Relaxed structures from a DFT study of these cases:
- the etch step (*Si)(*SiH)SiF2 + H2O2(g) → (*Si)SiF2(OH) + *SiH(OH) (H2O2 breaking the Si-Si chain bond; once the site has reacted with 1 HF) on Si(110), with one H on each top Si atom
- the etch step H2O2(g) → H2O (near the surface, with no covalent bond to it) + O (on the site's own Si and its neighbour Si), with the surface's Si-Si (the named bond) parted (the first reaction of H2O2 near the Si-Si chain bond of (*Si)(*SiH)SiF2; once the site has reacted with 1 HF) on Si(110), with one H on each top Si atom

They can include metastable forms, forms that only their symmetry keeps from distorting, and reference structures, such as a clean host or a free molecule. Many lattices were held, and may come from another functional. Learned potentials proposed many of the starting structures, and made any amorphous part.

A slab (2 F, 26 H, 2 O and 60 Si atoms), relaxed in r2SCAN+rVV10 with the first 24 atoms held:
90
Lattice="11.531 0 0 0 10.8715 0 0 0 22.5" pbc="T T F"
H 0 0.874 6
H 3.844 0.874 6
H 7.687 0.874 6
H 1.922 3.203 6
H 5.766 3.203 6
H 9.609 3.203 6
H 0 6.309 6
H 3.844 6.309 6
H 7.687 6.309 6
H 1.922 8.639 6
H 5.766 8.639 6
H 9.609 8.639 6
Si 0 0 7.214
Si 3.844 0 7.214
Si 7.687 0 7.214
Si 1.922 4.077 7.214
Si 5.766 4.077 7.214
Si 9.609 4.077 7.214
Si 0 5.436 7.214
Si 3.844 5.436 7.214
Si 7.687 5.436 7.214
Si 1.922 9.513 7.214
Si 5.766 9.513 7.214
Si 9.609 9.513 7.214
Si 3.859 1.366 9.133
Si 7.673 1.363 9.13
Si 11.519 1.386 9.102
Si 1.93 2.71 9.117
Si 9.59 2.717 9.116
Si 0.004 6.792 9.116
Si 3.856 6.784 9.118
Si 7.678 6.782 9.137
Si 9.607 8.139 9.114
Si 1.931 8.152 9.118
Si 5.766 8.155 9.128
Si 5.766 2.743 9.188
Si 7.693 0 11.043
Si 11.513 0.039 11.006
Si 9.597 4.048 11.048
Si 1.937 4.057 11.036
Si 3.852 5.421 11.03
Si 11.53 5.384 10.995
Si 5.768 9.527 11.039
Si 9.612 9.528 10.999
Si 1.909 9.595 10.97
Si 3.86 0.04 11.073
Si 7.681 5.41 11.058
Si 5.774 4.045 11.202
Si 11.52 6.793 12.841
Si 3.747 6.926 12.809
Si 1.833 8.217 12.821
Si 7.679 6.816 12.928
Si 9.62 8.141 12.877
Si 5.739 8.164 12.949
Si 7.716 1.268 13.021
Si 0.014 1.357 12.951
Si 1.939 2.708 12.968
Si 9.605 2.685 12.973
Si 3.873 1.35 13.052
Si 5.842 2.678 13.211
H 4.759 4.653 14.152
Si 3.67 5.531 14.626
Si 1.846 4.133 14.831
Si 11.517 5.505 14.773
Si 1.865 9.434 14.789
Si 9.67 9.425 14.813
Si 11.53 10.833 14.832
Si 9.681 4.09 14.851
Si 5.744 9.464 14.901
Si 7.74 10.706 14.905
Si 3.77 10.754 14.902
Si 8.007 5.7 14.963
Si 6.042 3.114 15.605
O 6.574 5.007 15.577
F 5.661 1.524 15.86
H 5.86 5.587 15.891
H 4.111 6.225 15.877
H 11.501 6.374 15.988
H 8.352 6.712 15.995
H 1.823 8.496 15.954
H 9.781 8.551 16.017
H 11.525 0.806 16.066
H 1.89 3.348 16.101
H 9.871 3.325 16.111
H 5.738 8.514 16.06
H 3.521 0.628 16.168
H 7.908 0.59 16.169
F 7.491 2.936 16.284
O 4.842 3.699 16.582
H 4.268 3.002 16.915

A slab (2 F, 26 H, 2 O and 60 Si atoms), relaxed in r2SCAN+rVV10 with the first 24 atoms held:
90
Lattice="11.531 0 0 0 10.8715 0 0 0 27.5" pbc="T T F"
H 0 0.874 6
H 3.844 0.874 6
H 7.687 0.874 6
H 1.922 3.203 6
H 5.766 3.203 6
H 9.609 3.203 6
H 0 6.309 6
H 3.844 6.309 6
H 7.687 6.309 6
H 1.922 8.639 6
H 5.766 8.639 6
H 9.609 8.639 6
Si 0 0 7.214
Si 3.844 0 7.214
Si 7.687 0 7.214
Si 1.922 4.077 7.214
Si 5.766 4.077 7.214
Si 9.609 4.077 7.214
Si 0 5.436 7.214
Si 3.844 5.436 7.214
Si 7.687 5.436 7.214
Si 1.922 9.513 7.214
Si 5.766 9.513 7.214
Si 9.609 9.513 7.214
Si 3.85 1.365 9.124
Si 7.683 1.362 9.132
Si 11.516 1.373 9.114
Si 1.921 2.709 9.12
Si 9.598 2.723 9.123
Si 0.004 6.791 9.122
Si 3.851 6.793 9.12
Si 7.686 6.787 9.133
Si 9.611 8.145 9.12
Si 1.925 8.154 9.122
Si 5.771 8.153 9.124
Si 5.764 2.728 9.152
Si 3.858 0.016 11.044
Si 11.508 0.027 11.03
Si 1.926 4.061 11.036
Si 0.005 5.412 11.024
Si 3.838 5.427 11.032
Si 5.778 9.525 11.032
Si 9.608 9.501 11.034
Si 1.905 9.578 10.991
Si 7.703 0 11.05
Si 5.767 4.064 11.111
Si 9.607 4.061 11.055
Si 7.684 5.416 11.051
Si 3.761 6.921 12.834
Si 0.009 6.798 12.906
Si 9.598 8.103 12.925
Si 1.856 8.244 12.888
Si 5.748 8.156 12.934
Si 3.866 1.343 12.991
Si 7.724 1.301 13.011
Si 0.012 1.361 12.969
Si 1.948 2.708 12.963
Si 5.808 2.673 13.044
Si 9.62 2.713 12.988
Si 7.651 6.763 12.967
H 5.063 5.111 14.577
Si 1.962 4.114 14.841
Si 0.056 5.468 14.826
Si 3.681 5.68 14.77
Si 9.649 9.427 14.837
Si 9.688 4.124 14.87
Si 7.756 5.456 14.927
Si 1.914 9.52 14.855
Si 5.762 9.463 14.871
Si 7.726 10.733 14.892
Si 3.855 10.828 14.886
Si 11.519 10.843 14.863
Si 6.184 3.705 15.157
F 7.163 2.693 15.962
H 0.056 6.338 16.041
H 3.756 6.48 16.019
H 1.9 8.593 16.027
H 9.693 8.551 16.047
H 3.854 0.822 16.103
H 11.476 0.831 16.085
H 2.008 3.318 16.102
H 9.761 3.286 16.101
H 7.829 6.39 16.089
H 5.736 8.555 16.058
H 7.803 0.57 16.192
F 4.933 3.494 16.183
O 5.925 5.689 17.631
H 4.676 4.325 17.919
H 6.694 5.558 18.204
O 4.875 5.11 18.455

A slab (2 F, 26 H, 2 O and 60 Si atoms), relaxed in r2SCAN+rVV10 with the first 24 atoms held:
90
Lattice="11.531 0 0 0 10.8715 0 0 0 27.5" pbc="T T F"
H 0 0.874 6
H 3.844 0.874 6
H 7.687 0.874 6
H 1.922 3.203 6
H 5.766 3.203 6
H 9.609 3.203 6
H 0 6.309 6
H 3.844 6.309 6
H 7.687 6.309 6
H 1.922 8.639 6
H 5.766 8.639 6
H 9.609 8.639 6
Si 0 0 7.214
Si 3.844 0 7.214
Si 7.687 0 7.214
Si 1.922 4.077 7.214
Si 5.766 4.077 7.214
Si 9.609 4.077 7.214
Si 0 5.436 7.214
Si 3.844 5.436 7.214
Si 7.687 5.436 7.214
Si 1.922 9.513 7.214
Si 5.766 9.513 7.214
Si 9.609 9.513 7.214
Si 3.852 1.365 9.128
Si 7.679 1.363 9.132
Si 11.52 1.379 9.108
Si 1.926 2.712 9.118
Si 9.597 2.721 9.121
Si 0.004 6.791 9.119
Si 3.852 6.789 9.122
Si 7.682 6.784 9.136
Si 9.609 8.139 9.113
Si 1.927 8.153 9.123
Si 5.767 8.154 9.126
Si 5.764 2.734 9.164
Si 11.512 0.029 11.013
Si 1.929 4.062 11.036
Si 0.005 5.407 11.018
Si 3.838 5.432 11.041
Si 5.766 9.519 11.039
Si 9.614 9.516 11.005
Si 1.905 9.573 10.995
Si 7.695 10.861 11.04
Si 3.853 0.022 11.054
Si 5.77 4.067 11.136
Si 9.604 4.06 11.051
Si 7.688 5.422 11.061
Si 11.53 6.799 12.891
Si 3.763 6.912 12.854
Si 9.621 8.138 12.892
Si 1.859 8.235 12.892
Si 3.855 1.347 13.01
Si 7.732 1.265 13.011
Si 0.008 1.355 12.951
Si 1.926 2.712 12.962
Si 9.605 2.696 12.971
Si 7.681 6.807 12.951
Si 5.75 8.158 12.95
Si 5.831 2.642 13.059
H 4.688 4.624 14.227
Si 3.617 5.548 14.704
Si 1.817 4.108 14.84
Si 11.486 5.473 14.81
Si 9.684 9.431 14.824
Si 9.625 4.088 14.859
Si 1.916 9.512 14.853
Si 5.771 9.457 14.893
Si 7.749 10.708 14.901
Si 3.858 10.814 14.896
Si 0.005 10.856 14.851
Si 7.935 5.685 15
Si 5.949 3.523 15.259
O 6.528 5.019 15.582
F 7.024 2.593 15.997
H 4.005 6.178 15.99
H 11.489 6.337 16.028
H 8.328 6.694 16.014
H 1.89 8.581 16.021
H 9.773 8.557 16.029
H 3.835 0.792 16.121
H 11.492 0.85 16.068
H 1.864 3.306 16.095
H 9.707 3.276 16.107
H 5.737 8.547 16.075
H 7.86 0.556 16.191
F 4.678 3.275 16.193
H 5.983 6.003 17.255
O 5.817 6.666 17.939
H 5.681 6.157 18.744

A slab (2 F, 26 H, 2 O and 60 Si atoms), relaxed in r2SCAN+rVV10 with the first 24 atoms held:
90
Lattice="11.531 0 0 0 10.8715 0 0 0 27.5" pbc="T T F"
H 0 0.874 6
H 3.844 0.874 6
H 7.687 0.874 6
H 1.922 3.203 6
H 5.766 3.203 6
H 9.609 3.203 6
H 0 6.309 6
H 3.844 6.309 6
H 7.687 6.309 6
H 1.922 8.639 6
H 5.766 8.639 6
H 9.609 8.639 6
Si 0 0 7.214
Si 3.844 0 7.214
Si 7.687 0 7.214
Si 1.922 4.077 7.214
Si 5.766 4.077 7.214
Si 9.609 4.077 7.214
Si 0 5.436 7.214
Si 3.844 5.436 7.214
Si 7.687 5.436 7.214
Si 1.922 9.513 7.214
Si 5.766 9.513 7.214
Si 9.609 9.513 7.214
Si 3.852 1.364 9.122
Si 7.686 1.361 9.134
Si 11.515 1.375 9.113
Si 1.923 2.708 9.118
Si 9.599 2.725 9.126
Si 0.003 6.79 9.122
Si 3.851 6.793 9.121
Si 7.687 6.786 9.134
Si 9.611 8.144 9.118
Si 1.924 8.154 9.122
Si 5.772 8.153 9.124
Si 5.765 2.728 9.152
Si 3.859 0.013 11.04
Si 11.507 0.032 11.031
Si 1.928 4.06 11.034
Si 0.007 5.409 11.023
Si 3.837 5.43 11.034
Si 5.782 9.524 11.033
Si 9.614 9.499 11.031
Si 1.902 9.579 10.991
Si 7.709 -0.001 11.053
Si 5.767 4.063 11.112
Si 9.607 4.06 11.06
Si 7.685 5.415 11.05
Si 3.757 6.931 12.833
Si 0.014 6.788 12.91
Si 9.603 8.09 12.913
Si 1.853 8.249 12.891
Si 5.755 8.15 12.931
Si 3.862 1.342 12.983
Si 7.729 1.299 13.018
Si 0.005 1.364 12.975
Si 1.944 2.708 12.961
Si 5.805 2.666 13.042
Si 9.616 2.728 13.007
Si 7.656 6.752 12.97
H 5.022 4.998 14.392
Si 3.707 5.641 14.736
Si 1.962 4.106 14.844
Si 0.062 5.466 14.84
Si 9.664 9.404 14.828
Si 9.685 4.134 14.905
Si 1.92 9.526 14.858
Si 5.765 9.465 14.863
Si 7.744 10.71 14.888
Si 3.862 10.835 14.881
Si 11.518 10.841 14.866
Si 7.758 5.472 14.95
Si 6.2 3.724 15.14
F 7.131 2.582 15.846
H 0.089 6.355 16.041
H 3.919 6.389 16.002
H 9.71 8.53 16.038
H 1.912 8.592 16.025
H 3.871 0.84 16.092
H 11.457 0.824 16.09
H 2.031 3.302 16.098
H 9.748 3.282 16.126
H 7.746 6.423 16.096
H 5.73 8.566 16.056
H 7.842 0.504 16.211
F 5.067 3.71 16.297
H 7.659 2.615 17.691
O 7.573 4.471 17.951
H 6.695 4.646 18.32
O 7.829 3.145 18.488

A slab (2 F, 26 H, 2 O and 60 Si atoms), relaxed in r2SCAN+rVV10 with the first 24 atoms held:
90
Lattice="11.531 0 0 0 10.8715 0 0 0 27.5" pbc="T T F"
H 0 0.874 6
H 3.844 0.874 6
H 7.687 0.874 6
H 1.922 3.203 6
H 5.766 3.203 6
H 9.609 3.203 6
H 0 6.309 6
H 3.844 6.309 6
H 7.687 6.309 6
H 1.922 8.639 6
H 5.766 8.639 6
H 9.609 8.639 6
Si 0 0 7.214
Si 3.844 0 7.214
Si 7.687 0 7.214
Si 1.922 4.077 7.214
Si 5.766 4.077 7.214
Si 9.609 4.077 7.214
Si 0 5.436 7.214
Si 3.844 5.436 7.214
Si 7.687 5.436 7.214
Si 1.922 9.513 7.214
Si 5.766 9.513 7.214
Si 9.609 9.513 7.214
Si 3.851 1.365 9.123
Si 7.684 1.362 9.133
Si 11.515 1.375 9.113
Si 1.922 2.708 9.119
Si 9.598 2.724 9.123
Si 0.004 6.791 9.122
Si 3.852 6.792 9.121
Si 7.686 6.786 9.134
Si 9.612 8.144 9.119
Si 1.925 8.154 9.122
Si 5.771 8.154 9.124
Si 5.764 2.729 9.155
Si 3.858 0.015 11.042
Si 11.507 0.032 11.03
Si 1.928 4.061 11.035
Si 0.007 5.411 11.024
Si 3.838 5.43 11.036
Si 5.781 9.525 11.032
Si 9.613 9.498 11.032
Si 1.902 9.58 10.99
Si 7.709 10.869 11.05
Si 5.768 4.061 11.118
Si 9.607 4.062 11.054
Si 7.684 5.416 11.051
Si 3.754 6.933 12.833
Si 0.01 6.791 12.912
Si 9.598 8.094 12.918
Si 1.85 8.249 12.889
Si 5.753 8.152 12.93
Si 3.863 1.344 12.987
Si 7.733 1.297 13.013
Si 0.007 1.366 12.972
Si 1.945 2.711 12.962
Si 5.813 2.661 13.049
Si 9.617 2.727 12.994
Si 7.653 6.754 12.971
H 5.01 4.973 14.352
Si 3.714 5.635 14.73
Si 1.959 4.111 14.845
Si 0.058 5.468 14.843
Si 9.659 9.41 14.832
Si 9.68 4.139 14.884
Si 1.918 9.525 14.856
Si 5.765 9.468 14.863
Si 7.741 10.72 14.889
Si 3.859 10.834 14.882
Si 11.517 10.841 14.863
Si 7.745 5.474 14.951
Si 6.193 3.715 15.152
F 7.144 2.633 15.919
H 0.073 6.353 16.046
H 3.954 6.374 15.996
H 9.707 8.535 16.042
H 1.907 8.591 16.023
H 3.866 0.836 16.095
H 11.464 0.825 16.087
H 2.031 3.304 16.097
H 9.76 3.253 16.083
H 7.756 6.417 16.102
H 5.733 8.569 16.056
H 7.826 0.536 16.2
F 5.02 3.686 16.262
H 8.175 3.555 17.552
O 7.883 4.336 18.051
O 9.123 5.089 18.144
H 9.312 4.995 19.088

A slab (2 F, 26 H, 2 O and 60 Si atoms), relaxed in r2SCAN+rVV10 with the first 24 atoms held:
90
Lattice="11.531 0 0 0 10.8715 0 0 0 27.5" pbc="T T F"
H 0 0.874 6
H 3.844 0.874 6
H 7.687 0.874 6
H 1.922 3.203 6
H 5.766 3.203 6
H 9.609 3.203 6
H 0 6.309 6
H 3.844 6.309 6
H 7.687 6.309 6
H 1.922 8.639 6
H 5.766 8.639 6
H 9.609 8.639 6
Si 0 0 7.214
Si 3.844 0 7.214
Si 7.687 0 7.214
Si 1.922 4.077 7.214
Si 5.766 4.077 7.214
Si 9.609 4.077 7.214
Si 0 5.436 7.214
Si 3.844 5.436 7.214
Si 7.687 5.436 7.214
Si 1.922 9.513 7.214
Si 5.766 9.513 7.214
Si 9.609 9.513 7.214
Si 3.852 1.365 9.123
Si 7.684 1.362 9.134
Si 11.515 1.376 9.112
Si 1.922 2.709 9.119
Si 9.598 2.726 9.126
Si 0.004 6.789 9.121
Si 3.852 6.792 9.121
Si 7.686 6.785 9.135
Si 9.612 8.142 9.117
Si 1.924 8.152 9.122
Si 5.772 8.154 9.125
Si 5.765 2.73 9.154
Si 3.856 0.013 11.04
Si 11.507 0.032 11.027
Si 1.929 4.062 11.035
Si 0.006 5.409 11.024
Si 3.839 5.431 11.036
Si 5.78 9.526 11.033
Si 9.613 9.499 11.027
Si 1.901 9.579 10.988
Si 5.768 4.06 11.118
Si 9.606 4.06 11.061
Si 7.683 5.416 11.054
Si 7.709 10.868 11.05
Si 3.754 6.934 12.834
Si 0.01 6.793 12.908
Si 9.598 8.093 12.911
Si 5.75 8.157 12.934
Si 1.85 8.25 12.887
Si 3.86 1.339 12.986
Si 7.732 1.29 13.017
Si 0.009 1.369 12.967
Si 1.946 2.713 12.963
Si 5.81 2.652 13.042
Si 9.616 2.723 13.004
Si 7.649 6.759 12.972
H 5.007 4.963 14.338
Si 3.72 5.631 14.728
Si 1.959 4.114 14.847
Si 0.052 5.466 14.833
Si 9.663 9.426 14.812
Si 9.675 4.134 14.897
Si 7.738 5.459 14.938
Si 1.92 9.524 14.855
Si 5.765 9.461 14.874
Si 7.736 10.72 14.903
Si 3.861 10.832 14.885
Si 11.526 10.849 14.858
Si 6.2 3.691 15.143
F 7.153 2.631 15.909
H 0.071 6.354 16.038
H 3.969 6.366 15.995
H 9.738 8.543 16.018
H 1.901 8.589 16.022
H 3.861 0.837 16.095
H 11.468 0.833 16.081
H 2.021 3.31 16.1
H 9.75 3.287 16.12
H 7.724 6.368 16.118
H 5.731 8.558 16.063
H 7.833 0.537 16.211
F 5.019 3.678 16.246
H 9.739 7.415 17.468
O 8.048 7.795 18.209
O 9.302 7.061 18.26
H 8.169 8.395 18.959

A slab (2 F, 26 H, 2 O and 60 Si atoms), relaxed in r2SCAN+rVV10 with the first 24 atoms held:
90
Lattice="11.531 0 0 0 10.8715 0 0 0 27.5" pbc="T T F"
H 0 0.874 6
H 3.844 0.874 6
H 7.687 0.874 6
H 1.922 3.203 6
H 5.766 3.203 6
H 9.609 3.203 6
H 0 6.309 6
H 3.844 6.309 6
H 7.687 6.309 6
H 1.922 8.639 6
H 5.766 8.639 6
H 9.609 8.639 6
Si 0 0 7.214
Si 3.844 0 7.214
Si 7.687 0 7.214
Si 1.922 4.077 7.214
Si 5.766 4.077 7.214
Si 9.609 4.077 7.214
Si 0 5.436 7.214
Si 3.844 5.436 7.214
Si 7.687 5.436 7.214
Si 1.922 9.513 7.214
Si 5.766 9.513 7.214
Si 9.609 9.513 7.214
Si 3.851 1.365 9.123
Si 7.684 1.362 9.133
Si 11.516 1.374 9.114
Si 1.922 2.708 9.119
Si 9.599 2.725 9.126
Si 0.003 6.79 9.122
Si 3.85 6.793 9.121
Si 7.686 6.786 9.133
Si 9.611 8.144 9.118
Si 1.923 8.154 9.123
Si 5.771 8.154 9.124
Si 5.764 2.729 9.152
Si 3.857 0.015 11.042
Si 11.507 0.032 11.03
Si 1.927 4.061 11.035
Si 0.006 5.41 11.024
Si 3.838 5.43 11.035
Si 7.684 5.415 11.05
Si 5.78 9.526 11.032
Si 9.612 9.499 11.03
Si 1.902 9.579 10.991
Si 5.767 4.063 11.112
Si 9.607 4.061 11.06
Si 7.708 10.87 11.051
Si 3.758 6.931 12.833
Si 0.011 6.793 12.909
Si 9.601 8.095 12.915
Si 1.854 8.249 12.891
Si 5.753 8.155 12.932
Si 3.86 1.343 12.986
Si 7.728 1.294 13.016
Si 0.006 1.363 12.975
Si 1.943 2.71 12.962
Si 5.808 2.663 13.039
Si 9.614 2.721 13.002
Si 7.654 6.758 12.966
H 5.009 4.976 14.386
Si 3.706 5.639 14.736
Si 1.955 4.112 14.844
Si 0.055 5.471 14.838
Si 9.659 9.409 14.83
Si 9.677 4.141 14.889
Si 7.746 5.479 14.944
Si 1.919 9.524 14.859
Si 5.766 9.466 14.867
Si 7.741 10.717 14.893
Si 3.86 10.834 14.884
Si 11.518 10.84 14.865
Si 6.208 3.712 15.137
F 7.145 2.602 15.864
H 0.068 6.348 16.046
H 3.931 6.38 16.004
H 9.708 8.531 16.038
H 1.908 8.59 16.025
H 3.866 0.838 16.094
H 11.463 0.825 16.088
H 2.021 3.309 16.099
H 9.747 3.296 16.118
H 7.758 6.417 16.1
H 5.73 8.564 16.057
H 7.835 0.525 16.207
F 5.035 3.662 16.268
H 7.956 3.696 17.906
O 7.361 4.454 18.009
H 5.646 3.69 18.146
O 6.317 3.861 18.827

A slab (2 F, 26 H, 2 O and 60 Si atoms), relaxed in r2SCAN+rVV10 with the first 24 atoms held:
90
Lattice="11.531 0 0 0 10.8715 0 0 0 22.5" pbc="T T F"
H 0 0.874 6
H 3.844 0.874 6
H 7.687 0.874 6
H 1.922 3.203 6
H 5.766 3.203 6
H 9.609 3.203 6
H 0 6.309 6
H 3.844 6.309 6
H 7.687 6.309 6
H 1.922 8.639 6
H 5.766 8.639 6
H 9.609 8.639 6
Si 0 0 7.214
Si 3.844 0 7.214
Si 7.687 0 7.214
Si 1.922 4.077 7.214
Si 5.766 4.077 7.214
Si 9.609 4.077 7.214
Si 0 5.436 7.214
Si 3.844 5.436 7.214
Si 7.687 5.436 7.214
Si 1.922 9.513 7.214
Si 5.766 9.513 7.214
Si 9.609 9.513 7.214
Si 3.857 1.364 9.128
Si 7.676 1.361 9.129
Si 11.529 1.385 9.103
Si 1.935 2.715 9.12
Si 9.595 2.716 9.116
Si 0.003 6.79 9.115
Si 3.851 6.781 9.142
Si 7.677 6.791 9.127
Si 1.925 8.147 9.118
Si 9.61 8.144 9.114
Si 5.761 8.152 9.125
Si 5.766 2.738 9.175
Si 3.844 0.008 11.045
Si 11.527 0.046 11.012
Si 1.935 4.064 11.041
Si 9.591 4.069 11.031
Si 0.001 5.396 11.003
Si 7.678 5.429 11.046
Si 5.761 9.515 11.036
Si 9.626 9.539 10.996
Si 1.904 9.558 10.992
Si 7.689 10.861 11.037
Si 3.851 5.419 11.075
Si 5.772 4.053 11.167
Si 11.524 1.411 12.929
Si 9.57 2.706 12.943
Si 0.016 6.784 12.869
Si 3.814 6.858 12.927
Si 7.718 6.857 12.901
Si 1.882 8.19 12.87
Si 9.66 8.161 12.875
Si 3.849 1.315 13.002
Si 7.696 1.274 12.997
Si 1.957 2.719 12.968
Si 5.761 8.173 12.963
Si 5.788 2.651 13.115
Si 11.489 0.033 14.8
Si 9.625 4.087 14.831
Si 11.504 5.442 14.771
Si 1.819 9.519 14.786
Si 9.66 9.454 14.803
Si 1.889 4.102 14.867
Si 7.922 5.678 14.897
Si 5.737 9.484 14.907
Si 7.728 10.735 14.9
Si 3.761 10.777 14.89
Si 3.29 5.96 15.023
O 6.389 4.976 15.212
Si 5.962 3.127 15.462
H 5.646 5.564 15.498
H 2.396 6.966 15.64
F 5.681 1.522 15.766
H 11.493 0.863 16.043
H 4.42 6.04 15.997
H 11.483 6.303 15.992
H 8.135 6.611 16.036
H 9.777 8.576 16.005
H 1.68 8.736 16.046
H 3.525 0.684 16.139
H 1.852 3.287 16.117
H 9.793 3.302 16.081
H 5.728 8.533 16.065
H 7.92 0.638 16.15
F 7.4 3.052 16.189
O 4.737 3.663 16.424
H 4.222 2.936 16.79

A slab (2 F, 26 H, 2 O and 60 Si atoms), relaxed in r2SCAN+rVV10 with the first 24 atoms held:
90
Lattice="11.531 0 0 0 10.8715 0 0 0 22.5" pbc="T T F"
H 0 0.874 6
H 3.844 0.874 6
H 7.687 0.874 6
H 1.922 3.203 6
H 5.766 3.203 6
H 9.609 3.203 6
H 0 6.309 6
H 3.844 6.309 6
H 7.687 6.309 6
H 1.922 8.639 6
H 5.766 8.639 6
H 9.609 8.639 6
Si 0 0 7.214
Si 3.844 0 7.214
Si 7.687 0 7.214
Si 1.922 4.077 7.214
Si 5.766 4.077 7.214
Si 9.609 4.077 7.214
Si 0 5.436 7.214
Si 3.844 5.436 7.214
Si 7.687 5.436 7.214
Si 1.922 9.513 7.214
Si 5.766 9.513 7.214
Si 9.609 9.513 7.214
Si 0.008 1.391 9.1
Si 3.854 1.369 9.125
Si 7.673 1.37 9.125
Si 1.938 2.722 9.118
Si 9.599 2.714 9.113
Si 3.856 6.776 9.141
Si 7.672 6.782 9.127
Si 11.53 6.789 9.116
Si 1.926 8.139 9.115
Si 9.604 8.146 9.115
Si 5.762 8.153 9.127
Si 5.764 2.744 9.199
Si 3.832 0.003 11.028
Si 7.678 0.012 11.035
Si 0.014 0.052 11.006
Si 1.936 4.055 11.047
Si 9.594 4.061 11.029
Si 0.002 5.387 10.997
Si 1.905 9.537 10.994
Si 5.757 9.53 11.031
Si 9.632 9.579 10.972
Si 3.85 5.419 11.078
Si 7.682 5.428 11.054
Si 5.763 4.05 11.225
Si 7.758 6.938 12.839
Si 9.693 8.199 12.826
Si 9.59 2.703 12.947
Si 0.004 6.777 12.856
Si 3.833 6.855 12.926
Si 1.889 8.155 12.87
Si 5.774 8.189 12.947
Si 3.796 1.273 13.003
Si 7.703 1.288 13.014
Si -0.001 1.379 12.951
Si 1.933 2.726 12.989
Si 5.734 2.589 13.199
H 6.558 4.761 14.214
Si 7.728 5.56 14.671
Si 9.585 4.145 14.79
Si 11.495 5.474 14.789
Si 1.839 9.439 14.808
Si 9.692 9.413 14.793
Si 11.522 10.855 14.828
Si 1.88 4.152 14.862
Si 5.769 9.484 14.905
Si 3.765 10.721 14.878
Si 7.785 10.715 14.877
Si 3.571 5.779 14.977
H 4.909 5.35 15.446
Si 5.665 2.837 15.607
O 7.451 6.427 16.048
H 11.487 6.357 15.993
H 3.118 6.792 15.969
H 9.748 8.492 15.966
H 1.734 8.578 16.019
H 3.574 0.677 16.098
H 8.059 0.666 16.091
H 11.518 0.822 16.066
H 1.763 3.34 16.104
H 9.559 3.33 16.052
H 5.744 8.563 16.077
F 5.872 1.365 16.199
F 4.243 3.181 16.228
O 6.738 3.709 16.496
H 7.539 3.229 16.741
H 7.108 5.883 16.767
